Relaxed structures: Im-3m Fe(100) on I41/amd ThCl4(001)

9 cells of Fe(100) on 1 of ThCl4(001), with [010] along [010]; the film is strained by −0.7% and −0.7% in the plane and +0.8% along its normal. The learned potential PET-MAD placed the film on the substrate, for up to three pairs of terminations. DFT then relaxed up to 6 Å on each side of the interface, with the rest of the substrate held and the rest of the film rigid, and the same atoms of each slab alone.

The interface (Cl40Fe81Th10), relaxed in r2SCAN+rVV10:
131
Lattice="8.5036 0 0 0 8.5036 0 0 0 44.8" pbc="T T F"
Cl 8.502 1.63 6.812
Cl 0.003 6.864 6.81
Cl 6.018 4.25 7.152
Cl 2.481 4.263 7.157
Th 8.501 4.249 7.772
Cl 2.672 0.003 8.541
Cl 5.839 8.494 8.541
Th 0.004 8.5 9.153
Cl 0.002 2.592 9.984
Cl 8.501 5.904 9.985
Cl 4.256 2.676 10.388
Cl 4.24 5.818 10.396
Th 4.254 -0.001 10.982
Cl 1.607 -0.001 11.593
Cl 6.9 0.002 11.593
Cl 1.587 4.252 12.301
Cl 6.916 4.252 12.301
Th 4.252 4.252 12.873
Cl 4.252 1.587 13.445
Cl 4.252 6.916 13.445
Cl 0 1.587 14.173
Cl 0 6.916 14.173
Th 0 4.252 14.745
Cl 2.664 4.252 15.316
Cl 5.839 4.252 15.316
Cl 2.664 0 16.044
Cl 5.839 0 16.044
Th 0 0 16.616
Cl 0 2.664 17.188
Cl 0 5.839 17.188
Cl 4.252 2.664 17.916
Cl 4.252 5.839 17.916
Th 4.252 0 18.488
Cl 1.587 0 19.059
Cl 6.916 0 19.059
Cl 1.628 4.259 19.666
Cl 6.879 4.259 19.665
Th 4.255 4.253 20.376
Cl 4.254 1.58 20.964
Cl 4.253 6.926 20.963
Cl 8.502 1.598 21.563
Cl 8.501 6.924 21.561
Th 0.003 4.261 21.995
Cl 2.66 4.255 22.77
Cl 5.852 4.255 22.774
Th 0.001 0.01 24.099
Cl 2.664 8.447 24.169
Cl 5.84 8.453 24.169
Cl 0.01 2.774 24.457
Cl 0.01 5.736 24.462
Fe 1.663 8.486 26.529
Fe 4.263 8.473 26.451
Fe 6.859 8.484 26.53
Fe 1.44 2.774 26.596
Fe 4.263 2.789 26.61
Fe 7.088 2.772 26.595
Fe 4.265 5.633 26.615
Fe 1.445 5.656 26.601
Fe 7.085 5.658 26.6
Fe 0.011 1.319 27.912
Fe 0.012 7.114 27.906
Fe 2.872 1.383 28.003
Fe 5.654 1.383 28.003
Fe 0.011 4.216 27.995
Fe 2.841 4.215 27.987
Fe 5.688 4.215 27.987
Fe 2.866 7.054 27.995
Fe 5.658 7.053 27.995
Fe 1.421 2.787 29.424
Fe 7.105 2.787 29.425
Fe 1.42 5.646 29.422
Fe 7.106 5.646 29.421
Fe 1.424 8.468 29.437
Fe 7.101 8.467 29.437
Fe 4.263 2.821 29.455
Fe 4.263 5.612 29.455
Fe 4.263 8.468 29.452
Fe 0.011 1.379 30.888
Fe 2.845 1.383 30.895
Fe 5.681 1.383 30.895
Fe 0.011 4.216 30.882
Fe 2.833 4.217 30.89
Fe 5.694 4.217 30.89
Fe 2.845 7.048 30.893
Fe 5.681 7.048 30.893
Fe 0.011 7.055 30.888
Fe 1.429 2.799 32.329
Fe 4.263 2.799 32.329
Fe 7.098 2.799 32.329
Fe 1.429 5.633 32.329
Fe 4.263 5.633 32.329
Fe 7.098 5.633 32.329
Fe 1.429 8.468 32.329
Fe 4.263 8.468 32.329
Fe 7.098 8.468 32.329
Fe 0.011 1.382 33.768
Fe 2.846 1.382 33.768
Fe 5.68 1.382 33.768
Fe 0.011 4.216 33.768
Fe 2.846 4.216 33.768
Fe 5.68 4.216 33.768
Fe 0.011 7.051 33.768
Fe 2.846 7.051 33.768
Fe 5.68 7.051 33.768
Fe 1.429 2.799 35.207
Fe 4.263 2.799 35.207
Fe 7.098 2.799 35.207
Fe 1.429 5.633 35.207
Fe 4.263 5.633 35.207
Fe 7.098 5.633 35.207
Fe 1.429 8.468 35.207
Fe 4.263 8.468 35.207
Fe 7.098 8.468 35.207
Fe 0.011 1.382 36.645
Fe 2.846 1.382 36.645
Fe 5.68 1.382 36.645
Fe 0.011 4.216 36.645
Fe 2.846 4.216 36.645
Fe 5.68 4.216 36.645
Fe 0.011 7.051 36.645
Fe 2.846 7.051 36.645
Fe 5.68 7.051 36.645
Fe 1.429 2.799 38.084
Fe 4.263 2.799 38.084
Fe 7.098 2.799 38.084
Fe 1.429 5.633 38.084
Fe 4.263 5.633 38.084
Fe 7.098 5.633 38.084
Fe 1.429 8.468 38.084
Fe 4.263 8.468 38.084
Fe 7.098 8.468 38.084

The strained slab of Im-3m Fe(100) alone (Fe81), relaxed in r2SCAN+rVV10:
81
Lattice="8.5036 0 0 0 8.5036 0 0 0 25.6" pbc="T T F"
Fe 1.432 2.807 7.051
Fe 4.266 2.807 7.051
Fe 7.101 2.807 7.051
Fe 1.432 5.642 7.051
Fe 4.266 5.642 7.051
Fe 7.101 5.642 7.051
Fe 1.432 8.476 7.051
Fe 4.266 8.476 7.051
Fe 7.101 8.476 7.051
Fe 0.014 1.391 8.442
Fe 2.849 1.391 8.442
Fe 5.683 1.391 8.442
Fe 0.014 4.225 8.442
Fe 2.849 4.225 8.442
Fe 5.683 4.225 8.442
Fe 0.014 7.06 8.442
Fe 2.849 7.06 8.442
Fe 5.683 7.06 8.442
Fe 1.432 2.808 9.91
Fe 4.266 2.808 9.91
Fe 7.101 2.808 9.91
Fe 1.432 5.643 9.91
Fe 4.266 5.643 9.91
Fe 7.101 5.643 9.91
Fe 1.432 8.477 9.91
Fe 4.266 8.477 9.91
Fe 7.101 8.477 9.91
Fe 0.014 1.391 11.356
Fe 2.849 1.391 11.356
Fe 5.683 1.391 11.356
Fe 0.014 4.225 11.356
Fe 2.849 4.225 11.356
Fe 5.683 4.225 11.356
Fe 0.014 7.06 11.356
Fe 2.849 7.06 11.356
Fe 5.683 7.06 11.356
Fe 1.432 2.808 12.8
Fe 4.266 2.808 12.8
Fe 7.101 2.808 12.8
Fe 1.432 5.643 12.8
Fe 4.266 5.643 12.8
Fe 7.101 5.643 12.8
Fe 1.432 8.477 12.8
Fe 4.266 8.477 12.8
Fe 7.101 8.477 12.8
Fe 0.014 1.391 14.239
Fe 2.849 1.391 14.239
Fe 5.683 1.391 14.239
Fe 0.014 4.225 14.239
Fe 2.849 4.225 14.239
Fe 5.683 4.225 14.239
Fe 0.014 7.06 14.239
Fe 2.849 7.06 14.239
Fe 5.683 7.06 14.239
Fe 1.432 2.808 15.677
Fe 4.266 2.808 15.677
Fe 7.101 2.808 15.677
Fe 1.432 5.643 15.677
Fe 4.266 5.643 15.677
Fe 7.101 5.643 15.677
Fe 1.432 8.477 15.677
Fe 4.266 8.477 15.677
Fe 7.101 8.477 15.677
Fe 0.014 1.391 17.116
Fe 2.849 1.391 17.116
Fe 5.683 1.391 17.116
Fe 0.014 4.225 17.116
Fe 2.849 4.225 17.116
Fe 5.683 4.225 17.116
Fe 0.014 7.06 17.116
Fe 2.849 7.06 17.116
Fe 5.683 7.06 17.116
Fe 1.432 2.808 18.555
Fe 4.266 2.808 18.555
Fe 7.101 2.808 18.555
Fe 1.432 5.643 18.555
Fe 4.266 5.643 18.555
Fe 7.101 5.643 18.555
Fe 1.432 8.477 18.555
Fe 4.266 8.477 18.555
Fe 7.101 8.477 18.555
